Monoclinic Mo2Ni7 from first principles

Mo2Ni7 was modelled from Ta2Ni7 (C2/m; itself a constructed crystal) by replacing Ta by Mo.

We optimised the atoms and lattice with plane-wave r2SCAN in VASP, keeping the symmetry. For comparison we relaxed it with PBEsol (VASP) and the machine-learned potential SevenNet-l3i5.

Computing times, on virtual CPUs of a shared Intel Xeon server
Method | k-points | One run
r2SCAN (VASP) | 8×8×5 | 3.6 min on 6 CPUs
PBEsol (VASP) | 8×8×5 | 2.6 min on 2 CPUs
LAK (VASP) | 8×8×5 | 5.2 min on 6 CPUs
MGGAC (VASP) | 8×8×5 | 4.7 min on 4 CPUs
SevenNet-l3i5 | n/a | under 1 s on 1 CPU
One run is the wall time to compute the 9-atom cell from scratch, at fixed geometry with those k-points, plus any analysis of its bands, orbitals and charges, which differs between methods.

To within 0.02 Å, the relaxed crystal has the higher symmetry Fmmm. A machine-learned potential finds that this structure, once disturbed, distorts and gains at least 49 meV per atom. In a test of crystals so near a higher symmetry, about one in twenty had stopped over 1 meV per atom short of its minimum. The properties listed below are for a state with no moment on Ni. Optical values are for the mean permittivity over polarisations, from direct transitions, broadened by 0.1 eV or more, and lack excitons, local fields and phonons. They have a k-mesh of their own (12×12×8), which can leave them a few per cent off. Free electrons have Gaussian fillings of 0.2 eV here, and an assumed damping of 0.1 eV. In tests on known metals, the reflectance of orange or red light was typically 5 points off, but up to 30 in coloured ones such as copper and gold. In tests on known crystals, the index and extinction at 193 nm were typically 0.1 off, and at times 0.6. The density of states is a broadened average over interpolated bands, and can be 20% or more from the value at the Fermi level itself.

Property | r2SCAN | PBEsol | SevenNet-l3i5
Formation energy (eV/atom) | 0.019 | −0.042 | −0.047
Volume per atom (Å³) | 11.47 | 11.35 | 11.74
Reflectance at 589 nm (%) | 69.1 | 69.4 | n/a
Refractive index at 589 nm | 3.36 | 3.32 | n/a
Extinction coefficient at 193 nm | 1.98 | 1.94 | n/a
Bulk modulus (GPa) | n/a | n/a | 205
Density of states at E_F (states/eV per atom) | 0.87 | 0.92 | n/a

It has no band gap in r2SCAN, and the states at the Fermi level are mainly Ni d and Mo d. The force field EAM disagrees on the bulk modulus, giving 150 GPa.

At 0 K, SevenNet-l3i5 finds it unstable, with imaginary vibration in a supercell of 72 atoms (down to 42i cm⁻¹).

The crystal is monoclinic (C2/m). Its primitive cell in POSCAR format:
Mo2Ni7
1.0
2.2178 -4.0075 -0.1041
2.2178 4.0075 -0.1041
-1.9473 0 5.8985
Ni Mo
7 2
Direct
0 0 0
0 0.5 0
0.5 0 0
0.0249 0.3312 0.3563
0.9751 0.6688 0.6437
0.6688 0.9751 0.6437
0.3312 0.0249 0.3563
0.3735 0.3735 0.747
0.6265 0.6265 0.253